Relaxed crystal structures

MoSe (I4/mmm), relaxed in r2SCAN+rVV10:
{"group": "I4/mmm", "cell": {"a": 3.236, "c": 15.504}, "sites": [["Mo", "4e", 0, 0, 0.0735], ["Se", "4e", 0, 0, 0.3516]]}

MoSe (R-3m), relaxed in r2SCAN+rVV10:
{"group": "R-3m", "cell": {"a": 3.126, "c": 27.381}, "sites": [["Mo", "6c", 0, 0, 0.1254], ["Se", "6c", 0, 0, 0.3962]]}

MoSe (Pmm2), relaxed in r2SCAN+rVV10:
{"group": "Pmm2", "cell": {"a": 3.243, "b": 80.316, "c": 6.009}, "sites": [["Mo", "1a", 0, 0, 0], ["Mo", "1a", 0, 0, 0.5], ["Mo", "2h", 0.5, 0.0198, 0.2502], ["Mo", "2h", 0.5, 0.0198, 0.7498], ["Mo", "2g", 0, 0.0392, 0], ["Mo", "2g", 0, 0.0395, 0.5], ["Mo", "2h", 0.5, 0.0591, 0.2526], ["Mo", "2h", 0.5, 0.0591, 0.7476], ["Mo", "2g", 0, 0.0774, 0.0003], ["Mo", "2g", 0, 0.0783, 0.5002], ["Mo", "2h", 0.5, 0.0989, 0.2177], ["Mo", "2h", 0.5, 0.0988, 0.7819], ["Se", "2g", 0, 0.1186, -0.0003], ["Se", "2g", 0, 0.1125, 0.5001], ["Se", "2g", 0, 0.1561, 0.2906], ["Se", "2h", 0.5, 0.1561, 0.7869], ["Mo", "2g", 0, 0.1766, 0.6188], ["Mo", "2h", 0.5, 0.1764, 0.1184], ["Se", "2g", 0, 0.1969, 0.288], ["Se", "2h", 0.5, 0.197, 0.7896], ["Se", "2g", 0, 0.2369, 0.612], ["Se", "2h", 0.5, 0.237, 0.1121], ["Mo", "2g", 0, 0.2574, 0.2823], ["Mo", "2h", 0.5, 0.2574, 0.7823], ["Se", "2g", 0, 0.2778, 0.6121], ["Se", "2h", 0.5, 0.2778, 0.1121], ["Se", "2g", 0, 0.3178, 0.2916], ["Se", "2h", 0.5, 0.3178, 0.7916], ["Mo", "2g", 0, 0.3382, 0.6214], ["Mo", "2h", 0.5, 0.3382, 0.1214], ["Se", "2g", 0, 0.3587, 0.2916], ["Se", "2h", 0.5, 0.3587, 0.7916], ["Se", "2g", 0, 0.3987, 0.6142], ["Se", "2h", 0.5, 0.3987, 0.1142], ["Mo", "2g", 0, 0.4191, 0.2844], ["Mo", "2h", 0.5, 0.4191, 0.7844], ["Se", "2g", 0, 0.4395, 0.6142], ["Se", "2h", 0.5, 0.4395, 0.1142], ["Se", "2g", 0, 0.4796, 0.2925], ["Se", "2h", 0.5, 0.4796, 0.7925], ["Mo", "1b", 0, 0.5, 0.6223], ["Mo", "1d", 0.5, 0.5, 0.1223]]}

MoSe (C2/m), relaxed in r2SCAN+rVV10:
{"group": "C2/m", "cell": {"a": 16.73, "b": 3.251, "c": 56.923, "beta": 89.46}, "sites": [["Mo", "4i", 0.0968, 0, 0.005], ["Mo", "4i", 0.2872, 0, 0.016], ["Mo", "4i", 0.4783, 0, 0.0266], ["Mo", "4i", 0.6691, 0, 0.0371], ["Mo", "4i", 0.8589, 0, 0.0476], ["Mo", "4i", 0.0525, 0, 0.057], ["Mo", "4i", 0.2444, 0, 0.0686], ["Mo", "4i", 0.4379, 0, 0.0789], ["Mo", "4i", 0.631, 0, 0.0899], ["Mo", "4i", 0.8218, 0, 0.1], ["Mo", "4i", 0.0077, 0, 0.1069], ["Se", "4i", 0.4083, 0, 0.1276], ["Se", "4i", 0.2034, 0, 0.1178], ["Se", "4i", 0.9545, 0, 0.1802], ["Se", "4i", 0.2877, 0, 0.18], ["Se", "4i", 0.6211, 0, 0.1798], ["Mo", "4i", 0.065, 0, 0.2095], ["Mo", "4i", 0.398, 0, 0.2096], ["Mo", "4i", 0.7313, 0, 0.2095], ["Se", "4i", 0.9526, 0, 0.2392], ["Se", "4i", 0.2856, 0, 0.2391], ["Se", "4i", 0.6192, 0, 0.2391], ["Se", "4i", 0.0624, 0, 0.2962], ["Se", "4i", 0.3957, 0, 0.2962], ["Se", "4i", 0.729, 0, 0.2962], ["Mo", "4i", 0.9501, 0, 0.3257], ["Mo", "4i", 0.2834, 0, 0.3257], ["Mo", "4i", 0.6168, 0, 0.3257], ["Se", "4i", 0.0605, 0, 0.3553], ["Se", "4i", 0.3938, 0, 0.3553], ["Se", "4i", 0.7272, 0, 0.3553], ["Se", "4i", 0.947, 0, 0.4124], ["Se", "4i", 0.2803, 0, 0.4124], ["Se", "4i", 0.6136, 0, 0.4124], ["Mo", "4i", 0.0573, 0, 0.4419], ["Mo", "4i", 0.3907, 0, 0.4419], ["Mo", "4i", 0.724, 0, 0.4419], ["Se", "4i", 0.9451, 0, 0.4715], ["Se", "4i", 0.2784, 0, 0.4715], ["Se", "4i", 0.6117, 0, 0.4715]]}

MoSe (Pnma), relaxed in r2SCAN+rVV10:
{"group": "Pnma", "cell": {"a": 6.509, "b": 3.245, "c": 6.265}, "sites": [["Mo", "4c", 0.0204, 0.25, 0.1883], ["Se", "4c", 0.2051, 0.25, 0.567]]}

MoSe (Pmm2), relaxed in r2SCAN+rVV10:
{"group": "Pmm2", "cell": {"a": 3.249, "b": 81.287, "c": 5.956}, "sites": [["Mo", "1a", 0, 0, -0.0177], ["Mo", "1a", 0, 0, 0.4823], ["Mo", "2h", 0.5, 0.0195, 0.2328], ["Mo", "2h", 0.5, 0.0195, 0.7318], ["Mo", "2g", 0, 0.0387, -0.0177], ["Mo", "2g", 0, 0.0393, 0.4823], ["Mo", "2h", 0.5, 0.0584, 0.2335], ["Mo", "2h", 0.5, 0.0584, 0.7311], ["Mo", "2g", 0, 0.077, -0.0177], ["Mo", "2g", 0, 0.0786, 0.4822], ["Mo", "2h", 0.5, 0.0973, 0.215], ["Mo", "2h", 0.5, 0.0973, 0.7489], ["Se", "2h", 0.5, 0.1228, -0.0183], ["Se", "2g", 0, 0.1129, 0.4822], ["Se", "2g", 0, 0.1596, 0.1738], ["Se", "2h", 0.5, 0.1596, 0.6704], ["Mo", "2g", 0, 0.1799, 0.5024], ["Mo", "2h", 0.5, 0.1797, 1.0023], ["Se", "2g", 0, 0.2, 0.1715], ["Se", "2h", 0.5, 0.2, 0.6728], ["Se", "2g", 0, 0.2396, 0.4944], ["Se", "2h", 0.5, 0.2396, 0.9944], ["Mo", "2g", 0, 0.2598, 0.1641], ["Mo", "2h", 0.5, 0.2598, 0.6641], ["Se", "2g", 0, 0.28, 0.4944], ["Se", "2h", 0.5, 0.2801, 0.9944], ["Se", "2g", 0, 0.3197, 0.17], ["Se", "2h", 0.5, 0.3197, 0.67], ["Mo", "2g", 0, 0.3399, 0.5003], ["Mo", "2h", 0.5, 0.3399, 1.0003], ["Se", "2g", 0, 0.3601, 0.17], ["Se", "2h", 0.5, 0.3601, 0.67], ["Se", "2g", 0, 0.3997, 0.4946], ["Se", "2h", 0.5, 0.3997, 0.9946], ["Mo", "2g", 0, 0.4199, 0.1644], ["Mo", "2h", 0.5, 0.4199, 0.6644], ["Se", "2g", 0, 0.4402, 0.4946], ["Se", "2h", 0.5, 0.4402, 0.9946], ["Se", "2g", 0, 0.4798, 0.1697], ["Se", "2h", 0.5, 0.4798, 0.6697], ["Mo", "1b", 0, 0.5, 0.5], ["Mo", "1d", 0.5, 0.5, 1]]}

MoSe (Pmm2), no spin, relaxed in r2SCAN+rVV10:
{"group": "Pmm2", "cell": {"a": 3.253, "b": 32.696, "c": 5.975}, "sites": [["Mo", "1a", 0, 0, 0.252], ["Mo", "1a", 0, 0, 0.7477], ["Mo", "1b", 0, 0.5, 0.6854], ["Mo", "1d", 0.5, 0.5, 0.1854], ["Mo", "2g", 0, 0.0965, 0.7658], ["Mo", "2g", 0, 0.0966, 0.2335], ["Mo", "2g", 0, 0.301, 0.0225], ["Mo", "2h", 0.5, 0.0467, 0.9999], ["Mo", "2h", 0.5, 0.0489, 0.4999], ["Mo", "2h", 0.5, 0.3014, 0.5225], ["Se", "2g", 0, 0.1595, 0.9994], ["Se", "2g", 0, 0.251, 0.6906], ["Se", "2g", 0, 0.3515, 0.693], ["Se", "2g", 0, 0.4498, 0.0156], ["Se", "2h", 0.5, 0.1352, 0.4999], ["Se", "2h", 0.5, 0.2511, 0.1941], ["Se", "2h", 0.5, 0.3514, 0.1917], ["Se", "2h", 0.5, 0.4498, 0.5156]]}

MoSe (P21/m), relaxed in r2SCAN+rVV10:
{"group": "P2_1/m", "cell": {"a": 5.929, "b": 3.249, "c": 80.172, "beta": 90.2}, "sites": [["Mo", "2e", 0.1256, 0.25, 0.0097], ["Mo", "2e", 0.6253, 0.25, 0.0098], ["Mo", "2e", 0.3772, 0.75, 0.03], ["Mo", "2e", 0.8762, 0.75, 0.0299], ["Mo", "2e", 0.127, 0.25, 0.0488], ["Mo", "2e", 0.629, 0.25, 0.0496], ["Mo", "2e", 0.3793, 0.75, 0.069], ["Mo", "2e", 0.8797, 0.75, 0.0695], ["Mo", "2e", 0.1315, 0.25, 0.0869], ["Mo", "2e", 0.6086, 0.25, 0.09], ["Se", "2e", 0.3911, 0.75, 0.1111], ["Se", "2e", 0.903, 0.25, 0.1144], ["Mo", "2e", 0.5651, 0.25, 0.1341], ["Mo", "2e", 0.0693, 0.75, 0.1351], ["Se", "2e", 0.402, 0.75, 0.1547], ["Se", "2e", 0.8931, 0.25, 0.1551], ["Se", "2e", 0.5731, 0.25, 0.195], ["Se", "2e", 0.0736, 0.75, 0.195], ["Mo", "2e", 0.4048, 0.75, 0.2156], ["Mo", "2e", 0.9048, 0.25, 0.2156], ["Se", "2e", 0.5755, 0.25, 0.2361], ["Se", "2e", 0.0752, 0.75, 0.2361], ["Se", "2e", 0.4015, 0.75, 0.2763], ["Se", "2e", 0.9015, 0.25, 0.2763], ["Mo", "2e", 0.572, 0.25, 0.2968], ["Mo", "2e", 0.072, 0.75, 0.2968], ["Se", "2e", 0.4035, 0.75, 0.3174], ["Se", "2e", 0.9034, 0.25, 0.3174], ["Se", "2e", 0.5811, 0.25, 0.3576], ["Se", "2e", 0.0811, 0.75, 0.3576], ["Mo", "2e", 0.4126, 0.75, 0.3781], ["Mo", "2e", 0.9126, 0.25, 0.3781], ["Se", "2e", 0.5831, 0.25, 0.3986], ["Se", "2e", 0.0831, 0.75, 0.3986], ["Se", "2e", 0.4094, 0.75, 0.4388], ["Se", "2e", 0.9094, 0.25, 0.4388], ["Mo", "2e", 0.5799, 0.25, 0.4594], ["Mo", "2e", 0.0799, 0.75, 0.4594], ["Se", "2e", 0.4114, 0.75, 0.4799], ["Se", "2e", 0.9114, 0.25, 0.4799]]}

MoSe (C2/m), relaxed in r2SCAN+rVV10:
{"group": "C2/m", "cell": {"a": 12.628, "b": 5.635, "c": 6.764, "beta": 94.88}, "sites": [["Mo", "4i", 0.051, 0, 0.2649], ["Mo", "8j", 0.0992, 0.2333, 0.9423], ["Se", "4i", 0.1429, 0, 0.6345], ["Se", "4i", 0.2413, 0, 0.1612], ["Se", "4i", 0.4462, 0, 0.7438]]}

MoSe (C2/m), relaxed in r2SCAN:
{"group": "C2/m", "cell": {"a": 12.691, "b": 5.672, "c": 6.814, "beta": 94.81}, "sites": [["Mo", "4i", 0.0513, 0, 0.2624], ["Mo", "8j", 0.0986, 0.232, 0.9418], ["Se", "4i", 0.1406, 0, 0.634], ["Se", "4i", 0.2412, 0, 0.1581], ["Se", "4i", 0.4465, 0, 0.7477]]}
